Relaxed surfaces of Fe3GaC (Pm-3m)

Miller indices refer to the conventional cell with roughly a = 3.7 Å. A slab's termination, or an adsorbate's site, needn't be the most stable one. Unless it was free, the lattice is the bulk crystal's, which may come from another functional.

A (110) slab (8 C, 24 Fe and 8 Ga atoms), relaxed in r2SCAN:
40
Lattice="5.3037 0 0 0 7.6766 0 0 0 25.218" pbc="T T F"
Fe 1.185 5.411 7.27
Fe 4.119 5.411 7.27
C 2.652 1.584 8.334
Ga 0 3.429 8.449
Fe 2.652 3.416 8.519
C 2.652 5.388 8.458
Ga 0 7.279 8.473
Fe 2.652 7.391 8.512
Fe 1.318 1.495 9.751
Fe 3.986 1.495 9.751
Fe 1.363 5.318 9.924
Fe 3.941 5.318 9.924
C 0 1.403 11.181
Fe 0 3.308 11.24
Ga 2.652 3.299 11.216
Fe 0 7.166 11.218
Ga 2.652 7.169 11.228
C 0 5.233 11.255
Fe 1.325 1.316 12.576
Fe 3.979 1.316 12.576
Fe 1.327 5.143 12.641
Fe 3.977 5.143 12.641
C 2.652 1.226 13.962
Ga 0 3.16 14.001
Fe 2.652 3.151 13.977
C 2.652 5.056 14.036
Ga 0 6.966 13.989
Fe 2.652 6.969 13.999
Fe 1.289 1.141 15.293
Fe 4.015 1.141 15.293
Fe 1.334 4.964 15.465
Fe 3.97 4.964 15.465
Fe 0 3.044 16.698
Fe 0 6.745 16.705
Ga 2.652 6.856 16.744
C 0 1.071 16.759
Ga 2.652 3.03 16.768
C 0 4.875 16.883
Fe 1.467 1.048 17.947
Fe 3.837 1.048 17.947

A (111) slab (12 C, 36 Fe and 12 Ga atoms), relaxed in r2SCAN:
60
Lattice="5.3037 0 0 0 9.1862 0 0 0 28.0263" pbc="T T F"
C 2.652 7.664 7.188
Ga 2.652 4.528 8.129
Ga 0 0.027 8.195
Fe 1.346 6.886 8.194
Fe 3.958 6.886 8.194
Fe 1.256 2.287 8.267
Fe 4.047 2.287 8.267
Fe 0 4.485 8.324
Fe 2.652 9.108 8.269
C 0 6.088 9.341
C 2.652 1.553 9.35
Fe 2.652 3.085 10.532
Fe 1.33 5.374 10.546
Fe 3.974 5.374 10.546
Fe 0 7.656 10.508
Ga 2.652 7.654 10.513
Fe 1.334 0.778 10.553
Fe 3.97 0.778 10.553
Ga 0 3.064 10.562
C 2.652 4.6 11.706
C 0 9.177 11.685
Ga 0 6.124 12.824
Fe 0 1.524 12.857
Ga 2.652 1.533 12.852
Fe 1.326 3.827 12.859
Fe 3.978 3.827 12.859
Fe 2.652 6.124 12.863
Fe 1.323 8.417 12.853
Fe 3.98 8.417 12.853
C 0 3.062 14.013
C 2.652 7.655 14.013
Ga 0 0 15.202
Fe 2.652 0 15.163
Fe 1.326 2.297 15.167
Fe 3.978 2.297 15.167
Fe 0 4.6 15.169
Ga 2.652 4.591 15.174
Fe 1.323 6.894 15.173
Fe 3.98 6.894 15.173
C 2.652 1.524 16.321
C 0 6.133 16.341
Fe 1.33 0.75 17.479
Fe 3.974 0.75 17.479
Fe 2.652 3.039 17.495
Ga 0 3.06 17.464
Fe 1.334 5.346 17.473
Fe 3.97 5.346 17.473
Fe 0 7.653 17.519
Ga 2.652 7.657 17.514
C 0 0.036 18.685
C 2.652 4.571 18.677
Fe 0 1.64 19.7
Fe 1.256 3.838 19.761
Fe 4.048 3.838 19.761
Ga 0 6.098 19.832
Fe 2.652 6.203 19.757
Fe 1.346 8.425 19.831
Fe 3.957 8.425 19.831
Ga 2.652 1.595 19.897
C 2.652 7.646 20.838
